Relaxed point defects in BaSr11Fe8O24 (C2/m)

Each is one defect in a periodic cell, named by the atoms that it adds and removes. Nearby atoms may have rearranged, and its site needn't be the most stable one. Unless it was free, the lattice is the bulk crystal's, which may come from another functional.

One interstitial O atom (BaFe8O25Sr11, net moment 1 μB), relaxed in r2SCAN with the lattice free:
45
Lattice="2.7463 -0.0127 -10.136 -2.7226 -5.477 -10.1368 -2.7686 5.4976 -10.1355" pbc="T T T"
Sr -2.744 -0.015 -26.737
O -2.688 -0.017 -24.252
Fe -2.701 -0.016 -22.37
O -1.328 -1.406 -21.966
O -1.339 1.36 -21.974
Ba -0.042 5.463 -20.274
O -1.307 -1.423 -18.575
O -1.371 1.335 -18.631
O -4.052 -1.39 -18.508
O -4.115 1.42 -18.461
O -1.295 -4.06 -18.374
O -1.368 4.052 -18.399
Fe -2.694 -0.016 -18.184
Fe 0.027 -2.75 -18.147
Fe 0 2.695 -18.143
Sr -2.72 -2.771 -16.618
Sr 0.048 -0.029 -16.566
Sr -2.744 2.744 -16.614
O 0.026 -2.708 -16.252
O -2.654 -0.011 -16.304
O -0.005 2.659 -16.259
O -2.727 -2.732 -14.171
O -2.74 2.702 -14.162
O 0.004 -0.026 -13.961
Sr 0.034 -2.756 -13.804
Sr -2.703 -0.007 -13.829
Sr -0.005 2.706 -13.807
Fe -2.719 -2.745 -12.302
Fe -2.741 2.716 -12.276
O 1.471 -1.508 -12.052
Fe 0.007 -0.022 -12.084
O 1.354 1.342 -12.077
O -1.338 -1.371 -12.033
O -1.451 1.434 -11.995
O -1.318 -4.094 -11.922
O -1.355 4.062 -11.921
O 0.014 -0.024 -10.282
Sr 0.04 -2.677 -10.141
Sr -2.646 -0.011 -10.142
Sr 0.007 2.628 -10.137
O -1.415 -1.441 -8.321
O -1.391 1.369 -8.336
Fe 0 -0.026 -8.134
O -0.023 -0.028 -6.181
Sr 0.004 -0.032 -3.7
